Relaxed surfaces of Cs2GeCl4 (Pnma)

Miller indices refer to the conventional cell with roughly a = 9.3 Å, b = 7.0 Å, c = 14.5 Å. A slab's termination, or an adsorbate's site, needn't be the most stable one. Unless it was free, the lattice is the bulk crystal's, which may come from another functional.

A (001) slab (16 Cl, 8 Cs and 4 Ge atoms), relaxed in r2SCAN+rVV10:
28
Lattice="6.9925 0 0 0 9.3143 0 0 0 29.7728" pbc="T T F"
Cs 5.244 9.024 8.247
Cl 1.748 8.787 8.702
Cl 0.038 2.348 9.603
Cl 3.458 2.348 9.603
Cl 5.244 6.125 9.866
Cs 1.748 5.546 10.098
Ge 1.748 1.132 10.553
Ge 5.244 8.158 11.971
Cs 5.244 3.759 12.476
Cl 1.748 3.243 12.616
Cl 3.519 6.946 12.924
Cl 6.969 6.946 12.924
Cl 5.244 0.46 13.825
Cs 1.748 0.378 14.354
Cs 1.748 5.036 15.418
Cl 5.244 5.118 15.948
Cl 3.519 2.289 16.849
Cl 6.969 2.289 16.849
Cl 1.748 7.9 17.157
Cs 5.244 8.417 17.297
Ge 5.244 3.501 17.802
Ge 1.748 5.79 19.219
Cs 1.748 0.889 19.675
Cl 5.244 1.468 19.907
Cl 0.038 7.005 20.17
Cl 3.458 7.005 20.17
Cl 1.748 4.13 21.07
Cs 5.244 4.366 21.525

A (001) slab (16 Cl, 8 Cs and 4 Ge atoms), relaxed in r2SCAN+rVV10:
28
Lattice="6.9925 0 0 0 9.3143 0 0 0 29.3842" pbc="T T F"
Ge 1.748 5.74 8.251
Cl 5.244 1.471 8.84
Cs 1.748 0.93 8.947
Cl 0.047 7.071 9.031
Cl 3.449 7.071 9.031
Cl 1.748 4.281 10.106
Cs 5.244 4.313 10.452
Cs 5.244 8.915 11.557
Cl 1.748 8.81 12.183
Cl 0.031 2.363 12.991
Cl 3.466 2.363 12.991
Cl 5.244 6.029 13.341
Cs 1.748 5.579 13.513
Ge 1.748 1.168 13.982
Ge 5.244 8.147 15.402
Cs 5.244 3.735 15.872
Cl 1.748 3.286 16.043
Cl 3.527 6.951 16.393
Cl 6.962 6.951 16.393
Cl 5.244 0.504 17.201
Cs 1.748 0.399 17.827
Cs 1.748 5.001 18.932
Cl 5.244 5.034 19.278
Cl 3.544 2.243 20.354
Cl 6.945 2.243 20.354
Cs 5.244 8.384 20.437
Cl 1.748 7.843 20.545
Ge 5.244 3.574 21.133

A (100) slab (32 Cl, 16 Cs and 8 Ge atoms), relaxed in r2SCAN+rVV10:
56
Lattice="6.9925 0 0 0 14.4596 0 0 0 37.4138" pbc="T T F"
Ge 1.748 6.853 8.59
Cl 0.035 5.718 9.603
Cl 3.461 5.718 9.603
Cl 1.748 8.594 10.213
Cs 5.244 8.536 11.052
Cl 1.748 2.582 11.19
Cs 5.244 3.007 11.167
Cl 5.244 11.852 11.948
Cs 1.748 11.463 12.133
Ge 1.748 0.808 12.806
Cs 1.748 5.837 12.791
Cl 5.244 5.75 13.089
Cl 0.021 1.745 14.025
Cl 3.475 1.745 14.025
Cl 3.498 8.818 14.091
Cl 6.991 8.818 14.091
Cl 1.748 13.082 15.004
Cs 5.244 13.129 15.21
Ge 5.244 7.911 15.322
Cs 5.244 4.131 16.03
Cl 1.748 4.624 16.015
Cs 1.748 10.28 16.83
Cl 5.244 9.727 16.879
Cs 1.748 1.203 17.22
Ge 1.748 6.489 17.627
Cl 5.244 1.261 17.69
Cl 3.516 12.767 18.592
Cl 6.973 12.767 18.592
Cl 0.02 5.537 18.822
Cl 3.477 5.537 18.822
Cl 1.748 8.491 19.724
Ge 5.244 13.719 19.787
Cs 5.244 8.432 20.194
Cl 1.748 2.497 20.535
Cs 5.244 3.05 20.584
Cs 1.748 11.361 21.384
Cl 5.244 11.854 21.398
Ge 1.748 0.681 22.091
Cs 1.748 5.899 22.204
Cl 5.244 5.852 22.409
Cl 0.002 1.588 23.322
Cl 3.495 1.588 23.322
Cl 3.518 8.975 23.389
Cl 6.971 8.975 23.389
Cl 1.748 12.98 24.325
Ge 5.244 8.038 24.608
Cs 5.244 13.067 24.623
Cs 5.244 4.233 25.281
Cl 1.748 4.622 25.466
Cl 5.244 9.812 26.224
Cs 1.748 10.237 26.247
Cs 1.748 1.306 26.362
Cl 5.244 1.364 27.201
Cl 3.531 12.948 27.811
Cl 6.958 12.948 27.811
Ge 5.244 14.083 28.823

A (103) slab (48 Cl, 24 Cs and 12 Ge atoms), relaxed in r2SCAN+rVV10:
84
Lattice="6.9925 0 0 0 31.4625 0 0 0 28.9645" pbc="T T F"
Ge 5.244 5.242 8.362
Cl 1.748 25.738 8.477
Cl 3.534 3.758 8.662
Cl 6.955 3.758 8.662
Cs 5.244 26.347 8.914
Ge 1.748 23.251 9.197
Cl 5.244 12.616 9.499
Cs 5.244 15.941 9.49
Cs 1.748 0.887 9.618
Cs 1.748 12.19 9.673
Cl 1.748 15.636 9.862
Cl 3.526 29.314 9.933
Cl 6.963 29.314 9.933
Cl 1.748 20.73 10.118
Cl 5.244 0.759 10.417
Cl 5.244 5.982 10.621
Cl 1.748 9.016 10.63
Cs 5.244 20.673 10.56
Cl 0.012 23.728 10.694
Cl 3.485 23.728 10.694
Cs 1.748 5.659 10.995
Cs 5.244 9.453 11.041
Ge 5.244 30.021 11.31
Cs 1.748 26.767 11.803
Cl 3.501 17.714 11.97
Cl 6.988 17.714 11.97
Cl 5.244 27.068 12.192
Ge 1.748 16.247 12.261
Ge 5.244 13.622 12.477
Cl 1.748 2.666 12.568
Cl 3.521 12.108 12.752
Cl 6.968 12.108 12.752
Cs 5.244 3.104 12.966
Ge 1.748 31.365 13.462
Cs 1.748 20.421 13.644
Cs 5.244 24.191 13.701
Cl 5.244 20.846 13.901
Cs 1.748 9.193 14.007
Cl 3.52 6.104 14.09
Cl 6.969 6.104 14.09
Cl 1.748 23.887 14.185
Cl 1.748 29.078 14.419
Cl 5.244 9.03 14.545
Cl 5.244 14.22 14.78
Cl 0.023 0.542 14.874
Cl 3.473 0.542 14.874
Cs 5.244 28.915 14.958
Cl 1.748 17.262 15.064
Cs 1.748 13.917 15.264
Cs 5.244 17.687 15.321
Ge 5.244 6.743 15.503
Cs 1.748 3.541 15.999
Cl 0.025 26 16.213
Cl 3.472 26 16.213
Cl 5.244 3.98 16.397
Ge 1.748 24.485 16.487
Ge 5.244 21.861 16.704
Cl 1.748 11.04 16.773
Cl 0.004 20.394 16.994
Cl 3.492 20.394 16.994
Cs 5.244 11.341 17.161
Ge 1.748 8.086 17.655
Cs 1.748 28.655 17.923
Cs 5.244 0.986 17.97
Cl 1.748 0.663 18.343
Cl 3.508 14.38 18.27
Cl 6.981 14.38 18.27
Cl 5.244 29.092 18.334
Cs 1.748 17.435 18.404
Cl 1.748 5.886 18.547
Cl 5.244 17.378 18.846
Cl 0.029 8.794 19.032
Cl 3.467 8.794 19.032
Cl 5.244 22.472 19.102
Cs 5.244 5.758 19.347
Cs 5.244 25.918 19.292
Cs 1.748 22.167 19.475
Cl 1.748 25.491 19.465
Ge 5.244 14.857 19.768
Cs 1.748 11.761 20.05
Cl 0.038 2.888 20.302
Cl 3.459 2.888 20.302
Cl 5.244 12.37 20.487
Ge 1.748 1.403 20.602

A (010) slab (32 Cl, 16 Cs and 8 Ge atoms), relaxed in r2SCAN+rVV10:
56
Lattice="9.3143 0 0 0 14.4596 0 0 0 30.3268" pbc="T T F"
Cl 7.231 2.066 8.487
Cl 2.574 5.164 8.487
Cs 4.091 10.269 9.843
Cs 8.748 11.421 9.843
Cl 1.206 8.601 9.898
Cl 5.863 13.088 9.898
Cs 4.065 1.603 9.98
Cs 8.722 5.627 9.98
Ge 8.281 0.814 10.062
Ge 3.624 6.415 10.062
Cl 0.733 2.367 10.36
Cl 5.39 4.862 10.36
Cl 6.964 8.748 11.351
Cl 2.307 12.941 11.351
Cl 7.075 1.636 11.898
Cl 2.418 5.593 11.898
Ge 5.809 7.886 13.18
Cl 4.171 9.725 13.168
Cl 8.828 11.964 13.168
Ge 1.152 13.803 13.18
Cl 3.315 1.338 13.415
Cl 7.972 5.892 13.415
Cs 0.892 8.482 13.352
Cs 5.549 13.208 13.352
Cs 0.453 3.093 13.698
Cs 5.11 4.137 13.698
Cl 7 8.949 14.855
Cl 2.343 12.741 14.855
Cl 6.971 1.719 15.471
Cl 2.314 5.511 15.471
Cs 4.204 10.322 16.629
Cs 8.861 11.367 16.629
Cl 1.342 8.568 16.912
Cl 5.999 13.122 16.912
Cs 3.765 1.252 16.975
Cs 8.422 5.978 16.975
Ge 8.162 0.656 17.147
Ge 3.505 6.574 17.147
Cl 0.486 2.495 17.159
Cl 5.143 4.735 17.159
Cl 6.896 8.866 18.429
Cl 2.239 12.823 18.429
Cl 7.007 1.519 18.976
Cl 2.35 5.711 18.976
Cl 3.925 9.597 19.967
Cl 8.582 12.092 19.967
Ge 5.69 8.044 20.265
Cs 0.592 8.832 20.347
Cs 5.249 12.857 20.347
Ge 1.033 13.645 20.265
Cl 3.451 1.372 20.428
Cl 8.108 5.858 20.428
Cs 0.566 3.039 20.484
Cs 5.223 4.191 20.484
Cl 6.741 9.296 21.84
Cl 2.083 12.393 21.84

A (101) slab (32 Cl, 16 Cs and 8 Ge atoms), relaxed in r2SCAN+rVV10 with the first 24 atoms held:
56
Lattice="6.9925 0 0 0 17.1999 0 0 0 31.4147" pbc="T T F"
Ge 1.748 13.377 13.077
Cl 1.748 1.15 13.504
Cl 0.019 14.825 13.588
Cl 3.477 14.825 13.588
Cs 5.244 0.736 13.836
Ge 1.748 3.554 13.865
Cl 5.244 10.268 14.309
Cs 1.748 9.795 14.549
Cl 1.748 6.467 14.57
Cs 5.244 6.651 15.004
Cl 0.019 3.422 15.394
Cl 3.477 3.422 15.394
Cl 1.748 12.815 16.02
Cs 5.244 13.134 16.367
Cs 1.748 16.222 16.511
Cl 5.244 16.541 16.858
Cl 3.515 8.734 17.484
Cl 6.973 8.734 17.484
Cs 1.748 5.505 17.874
Cs 5.244 2.361 18.329
Cl 5.244 5.689 18.309
Cl 1.748 1.887 18.569
Ge 5.244 8.602 19.014
Cs 1.748 11.42 19.042
Cl 1.748 7.824 8.195
Cs 5.244 7.735 8.663
Cs 1.748 10.997 8.922
Cl 5.244 11.292 8.996
Cl 3.54 3.665 9.628
Cl 6.949 3.665 9.628
Cs 1.748 0.678 10.112
Cl 5.244 0.421 10.453
Cs 5.244 14.336 10.525
Cl 1.748 14.103 10.693
Ge 5.244 3.442 11.137
Cs 1.748 6.271 11.13
Cl 3.526 9.345 11.518
Cl 6.963 9.345 11.518
Cl 5.244 5.829 11.65
Ge 5.244 10.821 11.938
Cl 5.244 11.034 19.319
Cl 3.508 14.545 19.304
Cl 6.981 14.545 19.304
Ge 5.244 15.958 19.866
Ge 1.748 1.381 20.848
Cl 1.748 6.329 21.193
Cl 0.03 2.77 21.37
Cl 3.467 2.77 21.37
Ge 1.748 8.671 21.63
Cs 5.244 5.822 21.795
Cl 5.244 15.209 22.186
Cs 1.748 15.041 22.328
Cl 1.748 11.83 22.392
Cs 5.244 11.513 22.701
Cl 0.026 8.528 23.134
Cl 3.47 8.528 23.134

A (013) slab (48 Cl, 24 Cs and 12 Ge atoms), relaxed in r2SCAN+rVV10:
84
Lattice="9.3143 0 0 0 25.4781 0 0 0 28.0638" pbc="T T F"
Cl 3.21 10.479 8.419
Cl 1.447 23.218 8.419
Cl 2.51 4.853 8.682
Cl 2.147 17.592 8.682
Cl 8.865 3.02 8.986
Cl 5.106 15.759 8.986
Cl 7.098 9.52 9.444
Cl 6.873 22.259 9.444
Cs 0.517 11.78 9.499
Cs 4.14 24.519 9.499
Ge 8.458 7.672 9.695
Ge 5.513 20.411 9.695
Cs 5.612 3.582 10.178
Cs 3.871 7.879 10.209
Cs 8.36 16.321 10.178
Cs 0.786 20.618 10.209
Cs 4.985 12.464 10.294
Cs 8.987 25.203 10.294
Ge 1.197 3.999 10.354
Ge 3.46 16.738 10.354
Cl 2.409 2.004 10.611
Cl 2.248 14.743 10.611
Cl 7.097 6.628 11.283
Cl 0.55 8.656 11.284
Cl 6.875 19.367 11.283
Cl 4.107 21.395 11.284
Cl 6.042 0.609 11.813
Cl 7.93 13.348 11.813
Cl 3.499 5.088 12.288
Cl 1.158 17.827 12.288
Cl 2.328 11.83 12.672
Cl 2.329 24.569 12.672
Cl 5.196 9.972 12.89
Cl 8.776 22.711 12.89
Cl 7.061 3.756 13.46
Cl 6.911 16.495 13.46
Cs 0.571 5.94 13.586
Cs 4.086 18.679 13.586
Ge 8.254 1.775 13.662
Ge 5.718 14.514 13.662
Cs 3.805 2.085 14.036
Cs 8.462 10.654 14.028
Cs 0.852 14.824 14.036
Cs 5.509 23.393 14.028
Ge 3.596 10.964 14.402
Ge 1.061 23.703 14.402
Cs 5.228 6.799 14.478
Cs 8.743 19.538 14.478
Cl 2.404 8.983 14.604
Cl 2.254 21.722 14.604
Cl 0.539 2.767 15.174
Cl 4.119 15.506 15.174
Cl 6.985 0.909 15.391
Cl 6.986 13.648 15.391
Cl 8.157 7.651 15.776
Cl 5.815 20.39 15.776
Cl 1.385 12.13 16.251
Cl 3.273 24.869 16.251
Cl 5.208 4.083 16.78
Cl 2.439 6.111 16.781
Cl 8.764 16.822 16.78
Cl 2.218 18.85 16.781
Cl 7.067 10.735 17.453
Cl 6.905 23.474 17.453
Ge 5.854 8.74 17.71
Ge 8.117 21.479 17.71
Cs 0.327 0.275 17.77
Cs 4.33 13.014 17.77
Cs 8.528 4.86 17.855
Cs 0.955 9.157 17.886
Cs 5.443 17.599 17.855
Cs 3.702 21.896 17.886
Ge 3.801 5.067 18.369
Ge 0.856 17.806 18.369
Cs 5.174 0.959 18.565
Cl 2.441 3.219 18.62
Cs 8.797 13.698 18.565
Cl 2.216 15.958 18.62
Cl 4.208 9.719 19.077
Cl 0.449 22.458 19.077
Cl 7.167 7.886 19.381
Cl 6.804 20.625 19.381
Cl 7.868 2.26 19.645
Cl 6.104 14.999 19.645

A (102) slab (32 Cl, 16 Cs and 8 Ge atoms), relaxed in r2SCAN+rVV10 with the first 20 atoms held:
56
Lattice="6.9925 0 0 0 23.5819 0 0 0 27.3843" pbc="T T F"
Ge 1.748 10.202 11.706
Cl 0.019 11.737 11.708
Cl 3.477 11.737 11.708
Cl 3.515 23.51 11.694
Cl 6.973 23.51 11.694
Cs 1.748 2.979 12.272
Cl 5.244 2.698 12.722
Cs 1.748 20.593 13.134
Ge 5.244 0.311 13.181
Cl 5.244 20.911 13.483
Cl 5.244 7.679 13.901
Cs 1.748 14.025 14.001
Cl 5.244 14.442 14.222
Cs 1.748 7.312 14.285
Cs 5.244 17.779 14.607
Cl 1.748 10.649 14.67
Cs 5.244 11.065 14.891
Cl 1.748 17.412 14.991
Cl 1.748 4.179 15.409
Ge 1.748 1.197 15.711
Cl 5.244 23.579 8.076
Cl 5.244 6.983 8.442
Cs 1.748 23.476 8.434
Cs 1.748 6.518 8.538
Cl 1.748 3.232 8.9
Cs 5.244 10.235 8.993
Cs 5.244 3.198 9.256
Cl 1.748 10.004 9.254
Cl 1.748 20.226 9.659
Ge 1.748 17.555 10.001
Cs 5.244 20.823 10.064
Cl 1.748 14.998 10.525
Cs 5.244 14.857 10.791
Cl 3.528 5.935 11.524
Cl 6.96 5.935 11.524
Ge 5.244 7.462 11.512
Cl 0.002 17.825 11.524
Cl 3.494 17.825 11.524
Cs 5.244 4.421 15.806
Cl 1.748 22.404 16.092
Ge 5.244 14.801 16.678
Cs 5.244 22.136 16.773
Cl 3.527 13.379 17.028
Cl 6.962 13.379 17.028
Cl 0.032 1.581 17.209
Cl 3.465 1.581 17.209
Cl 0.002 7.22 17.334
Cl 3.494 7.22 17.334
Ge 1.748 17.608 17.369
Cl 0.023 19.103 17.374
Cl 3.473 19.103 17.374
Cs 1.748 10.265 18.061
Cl 5.244 10.104 18.222
Cs 1.748 4.366 18.754
Ge 5.244 7.498 18.86
Cl 5.244 4.932 19.238

A (011) slab (32 Cl, 16 Cs and 8 Ge atoms), relaxed in r2SCAN+rVV10:
56
Lattice="9.3143 0 0 0 16.0616 0 0 0 30.3875" pbc="T T F"
Cl 2.332 1.113 8.257
Cl 2.325 9.144 8.257
Cl 8.651 0.026 9.607
Cl 5.321 8.057 9.607
Cs 5.399 1.204 9.964
Cs 8.573 9.235 9.964
Ge 1.094 1.547 10.099
Ge 3.563 9.578 10.099
Cl 3.4 3.472 11.22
Cl 1.257 11.503 11.22
Cl 2.255 0.039 11.487
Cl 2.403 8.07 11.487
Cs 0.601 5.053 11.771
Cs 4.056 13.084 11.771
Cs 5.065 6.033 12.381
Cs 8.907 14.063 12.381
Cl 7.033 3.081 12.592
Cl 6.938 11.111 12.592
Cl 8.017 7.558 12.93
Cl 5.955 15.588 12.93
Ge 8.21 1.479 13.799
Ge 5.762 9.51 13.799
Cs 3.757 1.853 14.215
Cs 0.9 9.884 14.215
Cl 0.485 3.085 14.631
Cl 2.31 6.446 14.639
Cl 4.172 11.116 14.631
Cl 2.348 14.477 14.639
Cl 6.967 1.584 15.748
Cl 7.005 9.615 15.748
Cl 5.142 4.946 15.757
Cl 8.83 12.977 15.757
Cs 8.414 6.178 16.172
Cs 5.558 14.209 16.172
Ge 3.552 6.552 16.589
Ge 1.105 14.583 16.589
Cl 3.359 0.473 17.458
Cl 1.298 8.504 17.458
Cl 2.376 4.95 17.796
Cl 2.281 12.981 17.796
Cs 0.408 1.998 18.006
Cs 4.25 10.029 18.006
Cs 5.258 2.978 18.617
Cs 8.714 11.009 18.617
Cl 6.912 7.991 18.901
Cl 7.06 16.022 18.901
Cl 8.057 4.558 19.168
Cl 5.914 12.589 19.168
Ge 5.751 6.484 20.288
Ge 8.22 14.514 20.288
Cs 0.741 6.827 20.424
Cs 3.916 14.858 20.424
Cl 3.994 8.005 20.781
Cl 0.664 16.036 20.781
Cl 6.989 6.917 22.131
Cl 6.982 14.948 22.131

A (201) slab (48 Cl, 24 Cs and 12 Ge atoms), relaxed in r2SCAN+rVV10:
84
Lattice="6.9925 0 0 0 30.3822 0 0 0 29.0246" pbc="T T F"
Cl 1.748 2.785 8.248
Cs 5.244 2.689 8.348
Cl 3.574 10.22 8.54
Cl 6.915 10.22 8.54
Ge 5.244 11.738 8.73
Cl 1.748 16.122 8.882
Cs 5.244 16.091 8.868
Cl 1.748 27.473 9.202
Ge 1.748 5.229 9.329
Cs 1.748 19.735 9.328
Cl 5.244 19.322 9.521
Cl 3.533 22.818 9.489
Cl 6.956 22.818 9.489
Cs 5.244 27.296 9.627
Cs 1.748 0.105 10.58
Cl 1.748 7.519 10.628
Cl 5.244 0.3 10.678
Cl 0.004 4.559 10.726
Cl 3.492 4.559 10.726
Ge 5.244 22.301 10.901
Cs 5.244 7.822 10.974
Ge 1.748 14.805 10.995
Cl 5.244 11.755 11.119
Cs 1.748 10.844 11.39
Cs 1.748 25.1 11.52
Cl 0.021 16.069 11.869
Cl 3.475 16.069 11.869
Cl 5.244 24.515 11.911
Cl 3.523 28.057 12.744
Cl 6.966 28.057 12.744
Cl 1.748 19.483 12.752
Cs 5.244 19.041 12.867
Cs 5.244 2.758 13.17
Cl 1.748 2.229 13.348
Cs 1.748 5.896 13.643
Cl 1.748 13.476 13.561
Ge 5.244 29.324 13.594
Ge 1.748 21.798 13.663
Cl 3.519 9.116 13.909
Cl 6.969 9.116 13.909
Cs 5.244 13.72 14.028
Cl 5.244 6.003 14.098
Cl 1.748 24.379 14.926
Cs 1.748 16.663 14.997
Cl 0.023 21.266 15.115
Cl 3.473 21.266 15.115
Ge 1.748 1.058 15.431
Ge 5.244 8.584 15.361
Cs 5.244 24.486 15.382
Cl 5.244 16.907 15.464
Cl 5.244 28.153 15.677
Cs 1.748 27.624 15.854
Cs 1.748 11.341 16.158
Cl 0.026 2.325 16.281
Cl 3.47 2.325 16.281
Cl 5.244 10.899 16.273
Cl 1.748 5.867 17.114
Cl 3.517 14.313 17.156
Cl 6.972 14.313 17.156
Cs 5.244 5.282 17.505
Cs 5.244 19.538 17.635
Cl 1.748 18.627 17.905
Ge 5.244 15.578 18.03
Ge 1.748 8.081 18.123
Cs 1.748 22.561 18.051
Cl 3.5 25.823 18.298
Cl 6.988 25.823 18.298
Cl 1.748 30.082 18.347
Cl 5.244 22.863 18.396
Cs 5.244 30.277 18.445
Cs 1.748 3.086 19.397
Cl 0.036 7.565 19.536
Cl 3.46 7.565 19.536
Cl 1.748 11.06 19.503
Cs 5.244 10.647 19.697
Ge 5.244 25.153 19.695
Cl 5.244 2.909 19.823
Cl 5.244 14.261 20.143
Cs 1.748 14.292 20.157
Ge 1.748 18.644 20.295
Cl 0.077 20.163 20.485
Cl 3.419 20.163 20.485
Cs 1.748 27.693 20.677
Cl 5.244 27.597 20.776

A (012) slab (48 Cl, 24 Cs and 12 Ge atoms), relaxed in r2SCAN+rVV10 with the first 50 atoms held:
84
Lattice="9.3143 0 0 0 20.1162 0 0 0 33.7497" pbc="T T F"
Ge 3.531 10.75 12.599
Cs 0.424 5.861 12.734
Cl 6.974 3.616 13.022
Cl 6.997 13.701 12.994
Cl 2.317 8.873 13.189
Cl 2.34 18.904 13.216
Cs 5.081 6.628 13.476
Ge 8.188 1.738 13.611
Cl 8.835 17.065 13.843
Cs 3.761 2.12 13.98
Cl 1.361 12.236 14.036
Cl 7.953 7.88 14.687
Cs 5.554 17.996 14.743
Cl 0.479 3.051 14.88
Ge 1.126 18.378 15.112
Cs 4.233 13.488 15.247
Cl 6.974 1.212 15.507
Cl 6.997 11.243 15.535
Cl 2.317 6.416 15.729
Cl 2.34 16.5 15.702
Cs 8.89 14.255 15.989
Ge 5.783 9.366 16.124
Cl 5.136 4.577 16.356
Cs 0.896 9.748 16.493
Cl 3.296 19.864 16.55
Cl 6.018 15.507 17.2
Cs 8.418 5.507 17.256
Cl 4.178 10.678 17.394
Ge 3.531 5.889 17.625
Cs 0.424 1 17.761
Cl 6.997 8.839 18.02
Cl 6.974 18.871 18.048
Cl 2.317 4.012 18.215
Cl 2.34 14.043 18.242
Cs 5.081 1.767 18.502
Ge 8.188 16.993 18.637
Cl 8.835 12.204 18.869
Cs 3.761 17.375 19.007
Cl 1.361 7.375 19.063
Cl 7.953 3.019 19.713
Cs 5.554 13.135 19.769
Cl 0.479 18.306 19.907
Ge 1.126 13.517 20.139
Cs 4.233 8.627 20.274
Cl 6.974 16.467 20.533
Cl 6.997 6.382 20.561
Cl 2.34 11.639 20.728
Cl 2.317 1.554 20.756
Cs 8.89 9.394 21.015
Ge 5.783 4.505 21.15
Cl 2.257 3.404 8.161
Cl 8.595 1.837 9.035
Cl 1.461 16.819 9.289
Cs 5.327 2.769 9.831
Ge 1.031 3.099 10.034
Cs 4.146 18.309 10.103
Cl 6.909 16.009 10.45
Cl 2.304 11.254 10.724
Cl 2.246 1.213 10.755
Cs 8.925 19.025 10.843
Ge 5.623 14.242 11.165
Cl 5.231 9.48 11.478
Cs 0.86 14.577 11.508
Cl 3.291 4.596 11.697
Cl 5.992 0.208 12.11
Cs 8.434 10.419 12.369
Cl 4.151 15.556 12.416
Cl 5.163 19.815 21.334
Cs 0.88 4.836 21.38
Cl 3.322 15.047 21.64
Cl 6.023 10.659 22.053
Cs 8.454 0.678 22.242
Cl 4.083 5.775 22.272
Ge 3.691 1.013 22.585
Cs 0.389 16.346 22.906
Cl 7.01 4.001 23.025
Cl 7.069 14.041 22.994
Cl 2.405 19.362 23.3
Cs 5.169 17.062 23.646
Ge 8.283 12.156 23.716
Cs 3.987 12.486 23.919
Cl 7.854 18.552 24.461
Cl 0.72 13.418 24.715
Cl 7.057 11.851 25.589

A (112) slab (48 Cl, 24 Cs and 12 Ge atoms), relaxed in r2SCAN+rVV10 with the first 34 atoms held:
84
Lattice="11.6469 0 0 -3.2508 18.2802 0 0 0 29.83" pbc="T T F"
Cl 4.414 7.301 12.624
Cs 8.729 12.75 12.613
Cl 8.654 16.451 12.611
Cl 8.18 2.963 12.782
Cl 0.69 12.093 12.796
Cs 0.615 15.794 12.793
Cs 5.382 17.721 13.281
Cs 0.141 2.952 13.465
Ge 4.347 5.266 13.72
Cs 7.686 8.269 13.684
Cl 9.983 5.836 13.982
Cl 2.766 0.722 14.231
Cl 6.258 11.146 14.555
Cl 1.906 9.51 14.686
Cl 2.338 5.609 14.812
Ge 4.523 13.579 14.789
Cl 6.532 14.722 14.847
Cl 6.058 1.233 15.018
Cl -1.386 10.401 14.983
Ge 0.623 11.544 15.041
Cl 3.239 15.612 15.144
Cl -1.113 13.976 15.275
Cl 5.631 6.121 15.599
Cl 10.06 1.006 15.848
Ge 4.049 1.577 16.11
Cs -2.54 16.854 16.146
Cs 8.255 3.891 16.365
Cs -0.237 7.402 16.549
Cl 0.216 3.88 17.048
Cs 4.531 9.329 17.037
Cl 4.456 13.03 17.034
Cl 8.139 8.671 17.219
Cs 8.063 12.373 17.217
Cl 0.731 17.822 17.206
Cl 9 10.184 8.025
Cl 4.779 15.407 8.226
Cs 1.4 16.164 8.512
Cs 0.646 2.749 8.937
Cs 4.474 6.624 9.261
Cs 0.256 11.632 9.333
Ge 8.794 8.465 9.495
Cl 2.263 9.015 9.62
Cl 6.901 4.212 9.824
Cl -1.147 14.613 10.088
Cl -0.965 18.231 10.236
Cl 6.686 9.036 10.321
Cl 6.16 12.977 10.255
Ge -2.962 16.887 10.335
Ge 4.951 14.963 10.463
Cl 10.233 4.774 10.594
Cl 2.855 13.838 10.6
Cl 10.588 0.636 10.718
Cl 2.965 17.467 10.997
Cl 2.532 4.41 11.095
Cl 9.909 9.539 11.27
Cs 4.918 2.043 11.713
Ge 8.19 5.009 11.674
Cs 3.995 10.826 11.959
Cs 0.797 7.302 12.1
Cs 4.348 17.821 17.73
Cs 1.15 14.297 17.871
Cs 3.478 4.8 18.117
Ge 0.206 1.834 18.156
Cl 6.883 15.584 18.56
Cl 5.864 2.433 18.735
Cl 2.18 7.656 18.833
Cl 9.455 6.207 19.112
Cl 9.81 2.069 19.236
Cl 2.291 11.285 19.23
Ge 0.195 10.16 19.367
Ge 8.107 8.235 19.495
Cl -1.54 16.087 19.509
Cl 6.11 6.892 19.594
Cl -1.015 12.146 19.575
Cl 6.292 10.509 19.742
Cl 1.495 2.63 20.006
Cl 2.882 16.107 20.21
Ge 7.998 16.657 20.335
Cs 4.889 13.491 20.497
Cs 3.922 0.219 20.569
Cs 7.75 4.094 20.893
Cs 3.745 8.958 21.318
Cl 0.366 9.716 21.604
Cl 7.792 14.939 21.805
